Relaxed crystal structures

C (R-3m), relaxed in r2SCAN+D4:
{"group": "R-3m", "cell": {"a": 2.453, "c": 10.158}, "sites": [["C", "6c", 0, 0, 0.1667]]}

LaC9 (P-3m1), relaxed in r2SCAN+D4:
{"group": "P-3m1", "cell": {"a": 4.287, "c": 13.097}, "sites": [["La", "2d", "1/3", "2/3", 0.1857], ["C", "6g", 0.3336, 0, 0], ["C", "12j", 0.3333, -0.0005, 0.3737]]}

AcC9 (P-3m1), relaxed in r2SCAN+D4:
{"group": "P-3m1", "cell": {"a": 4.286, "c": 13.628}, "sites": [["Ac", "2d", "1/3", "2/3", 0.1887], ["C", "6g", 0.3336, 0, 0], ["C", "12j", 0.3333, -0.0006, 0.3804]]}

LaGaC6 (P6/mmm), relaxed in r2SCAN+D4:
{"group": "P6/mmm", "cell": {"a": 4.282, "c": 12.601}, "sites": [["La", "2e", 0, 0, 0.1717], ["Ga", "2c", "1/3", "2/3", 0], ["C", "12n", 0.3331, 0, 0.3671]]}

LaGaC6 (C2/m), no spin, relaxed in r2SCAN+D4:
{"group": "C2/m", "cell": {"a": 4.281, "b": 7.416, "c": 12.643, "beta": 96.13}, "sites": [["La", "4i", 0.0542, 0, 0.172], ["Ga", "4g", 0, 0.3333, 0], ["C", "4i", 0.4488, 0, 0.3679], ["C", "4i", 0.7827, 0, 0.3679], ["C", "8j", 0.2823, 0.1665, 0.368], ["C", "8j", 0.9492, 0.1665, 0.3679]]}

La3C12As2 (P-3m1), relaxed in r2SCAN+D4:
{"group": "P-3m1", "cell": {"a": 4.295, "c": 15.241}, "sites": [["La", "1a", 0, 0, 0], ["As", "2d", "1/3", "2/3", 0.119], ["La", "2d", "2/3", "1/3", 0.2294], ["C", "12j", 0.3335, 0.0002, 0.3919]]}

La3Ge2C12 (P-3m1), no spin, relaxed in r2SCAN+D4:
{"group": "P-3m1", "cell": {"a": 4.296, "c": 15.498}, "sites": [["La", "1a", 0, 0, 0], ["Ge", "2d", "1/3", "2/3", 0.1215], ["La", "2d", "2/3", "1/3", 0.228], ["C", "12j", 0.3334, 0.0001, 0.3937]]}

Ac3Ge2C12 (P-3m1), relaxed in r2SCAN+D4:
{"group": "P-3m1", "cell": {"a": 4.312, "c": 16.244}, "sites": [["Ac", "1a", 0, 0, 0], ["Ge", "2d", "1/3", "2/3", 0.1232], ["Ac", "2d", "2/3", "1/3", 0.2315], ["C", "12j", 0.3334, 0.0001, 0.4001]]}

Ac3Ge2C12 (P-3m1), relaxed in r2SCAN+rVV10:
{"group": "P-3m1", "cell": {"a": 4.315, "c": 16.163}, "sites": [["Ac", "1a", 0, 0, 0], ["Ge", "2d", "1/3", "2/3", 0.1238], ["Ac", "2d", "2/3", "1/3", 0.234], ["C", "12j", 0.3334, 0.0001, 0.4]]}

LaC7 (C2/m), relaxed in r2SCAN+D4:
{"group": "C2/m", "cell": {"a": 7.438, "b": 4.264, "c": 11.235, "beta": 94.12}, "sites": [["La", "4i", 0.6409, 0, 0.1299], ["C", "4i", 0.9233, 0, 0.0264], ["C", "8j", 0.653, 0.3332, 0.3562], ["C", "8j", 0.8195, 0.1668, 0.3566], ["C", "8j", 0.4862, 0.1664, 0.3562]]}

YC7 (C2/m), relaxed in r2SCAN+D4:
{"group": "C2/m", "cell": {"a": 7.443, "b": 4.246, "c": 10.316, "beta": 93.16}, "sites": [["Y", "4i", 0.6458, 0, 0.1211], ["C", "4i", 0.9192, 0, 0.0236], ["C", "8j", 0.6537, 0.3328, 0.3462], ["C", "8j", 0.8202, 0.1671, 0.3464], ["C", "8j", 0.487, 0.1667, 0.3464]]}

YZnC6 (P6/mmm), relaxed in r2SCAN+D4:
{"group": "P6/mmm", "cell": {"a": 4.283, "c": 11.47}, "sites": [["Y", "2e", 0, 0, 0.16], ["Zn", "2c", "1/3", "2/3", 0], ["C", "12n", 0.3329, 0, 0.3576]]}

NdSiC6 (P6/mmm), relaxed in r2SCAN+D4:
{"group": "P6/mmm", "cell": {"a": 4.273, "c": 11.983}, "sites": [["Nd", "2e", 0, 0, 0.1566], ["Si", "2c", "1/3", "2/3", 0], ["C", "12n", 0.3333, 0, 0.3636]]}

NdGeC6 (P6/mmm), relaxed in r2SCAN+D4:
{"group": "P6/mmm", "cell": {"a": 4.298, "c": 11.987}, "sites": [["Nd", "2e", 0, 0, 0.1631], ["Ge", "2c", "1/3", "2/3", 0], ["C", "12n", 0.3333, 0, 0.3643]]}

LaSiC6 (P6/mmm), relaxed in r2SCAN+D4:
{"group": "P6/mmm", "cell": {"a": 4.275, "c": 12.323}, "sites": [["La", "2e", 0, 0, 0.161], ["Si", "2c", "1/3", "2/3", 0], ["C", "12n", 0.3333, 0, 0.3678]]}

PrSiC6 (P6/mmm), relaxed in r2SCAN+rVV10:
{"group": "P6/mmm", "cell": {"a": 4.277, "c": 12.05}, "sites": [["Pr", "2e", 0, 0, 0.1589], ["Si", "2c", "1/3", "2/3", 0], ["C", "12n", 0.3334, 0, 0.366]]}

NdSiC6 (P6/mmm), relaxed in r2SCAN+rVV10:
{"group": "P6/mmm", "cell": {"a": 4.275, "c": 11.918}, "sites": [["Nd", "2e", 0, 0, 0.158], ["Si", "2c", "1/3", "2/3", 0], ["C", "12n", 0.3333, 0, 0.3645]]}

Pr2Si2C9 (P6/mmm), relaxed in r2SCAN+rVV10:
{"group": "P6/mmm", "cell": {"a": 4.283, "c": 20.896}, "sites": [["C", "6j", 0.3337, 0, 0], ["Pr", "2e", 0, 0, 0.12], ["Si", "4h", "1/3", "2/3", 0.2112], ["Pr", "2e", 0, 0, 0.303], ["C", "12n", 0.3333, 0, 0.4224]]}

PrSiC6 (P6/mmm), relaxed in r2SCAN+D4:
{"group": "P6/mmm", "cell": {"a": 4.275, "c": 12.123}, "sites": [["Pr", "2e", 0, 0, 0.1573], ["Si", "2c", "1/3", "2/3", 0], ["C", "12n", 0.3334, 0, 0.3652]]}

LaSiC6 (Pmmn), relaxed in r2SCAN+D4:
{"group": "Pmmn", "origin": 1, "cell": {"a": 7.462, "b": 4.25, "c": 12.34}, "sites": [["La", "4f", 0.2535, 0, 0.152], ["Si", "2b", 0, 0.5, 0.0514], ["Si", "2a", 0, 0, 0.9546], ["C", "4e", 0, 0.3326, 0.3707], ["C", "4e", 0, 0.3327, 0.6365], ["C", "8g", 0.3329, 0.3327, 0.3659], ["C", "8g", 0.1664, 0.1676, 0.3715]]}

LaSiC6 (P2/m), relaxed in r2SCAN+D4:
{"group": "P2/m", "cell": {"a": 7.453, "b": 4.275, "c": 12.262, "beta": 93.73}, "sites": [["La", "2m", 0.1407, 0, 0.1517], ["La", "2m", 0.6414, 0, 0.1489], ["Si", "2n", 0.3812, 0.5, 0.0575], ["Si", "2n", 0.8813, 0.5, 0.0581], ["C", "4o", 0.1536, 0.3324, 0.3646], ["C", "4o", 0.4874, 0.3332, 0.3681], ["C", "4o", 0.8203, 0.3331, 0.3683], ["C", "4o", 0.3207, 0.1671, 0.3667], ["C", "4o", 0.6543, 0.1676, 0.3721], ["C", "4o", 0.9868, 0.1671, 0.3662]]}

LaSiC6 (P-1), relaxed in r2SCAN+D4:
{"group": "P-1", "cell": {"a": 8.935, "b": 8.9, "c": 12.373, "alpha": 84.86, "beta": 91.48, "gamma": 92.22}, "sites": [["La", "2i", 0.049, 0.0785, 0.1524], ["La", "2i", 0.2547, 0.4811, 0.1507], ["La", "2i", 0.4608, 0.8832, 0.1526], ["La", "2i", 0.6546, 0.2856, 0.1484], ["La", "2i", 0.8545, 0.6792, 0.1475], ["Si", "2i", 0.3506, 0.1924, 0.0576], ["Si", "2i", 0.5518, 0.595, 0.0531], ["Si", "2i", 0.7513, -0.006, 0.0517], ["Si", "2i", 0.9515, 0.3921, 0.0534], ["Si", "2i", 0.1534, 0.7926, 0.0574], ["C", "2i", 0.1516, 0.0603, 0.373], ["C", "2i", 0.4173, 0.994, 0.3701], ["C", "2i", 0.684, 0.9279, 0.3646], ["C", "2i", 0.9511, 0.8615, 0.3659], ["C", "2i", 0.2179, 0.7939, 0.3712], ["C", "2i", 0.4841, 0.7273, 0.3688], ["C", "2i", 0.7509, 0.6609, 0.3659], ["C", "2i", 0.018, 0.5942, 0.3683], ["C", "2i", 0.2846, 0.5271, 0.3735], ["C", "2i", 0.5508, 0.4609, 0.3662], ["C", "2i", 0.8179, 0.3945, 0.3653], ["C", "2i", 0.0844, 0.3276, 0.3691], ["C", "2i", 0.3509, 0.2606, 0.3703], ["C", "2i", 0.6176, 0.1944, 0.3676], ["C", "2i", 0.8845, 0.1276, 0.3649], ["C", "2i", 0.8399, 0.9725, 0.3648], ["C", "2i", 0.5729, 0.0385, 0.3655], ["C", "2i", 0.3064, 0.105, 0.3711], ["C", "2i", 0.0401, 0.172, 0.3695], ["C", "2i", 0.7733, 0.2391, 0.3662], ["C", "2i", 0.5062, 0.3054, 0.3679], ["C", "2i", 0.24, 0.3712, 0.3733], ["C", "2i", 0.9733, 0.4389, 0.367], ["C", "2i", 0.7061, 0.5057, 0.3647], ["C", "2i", 0.4398, 0.5718, 0.3686], ["C", "2i", 0.1734, 0.6386, 0.3707], ["C", "2i", 0.9065, 0.7054, 0.368], ["C", "2i", 0.6395, 0.7728, 0.3644], ["C", "2i", 0.3729, 0.8381, 0.3727], ["C", "2i", 0.1071, 0.905, 0.3703]]}
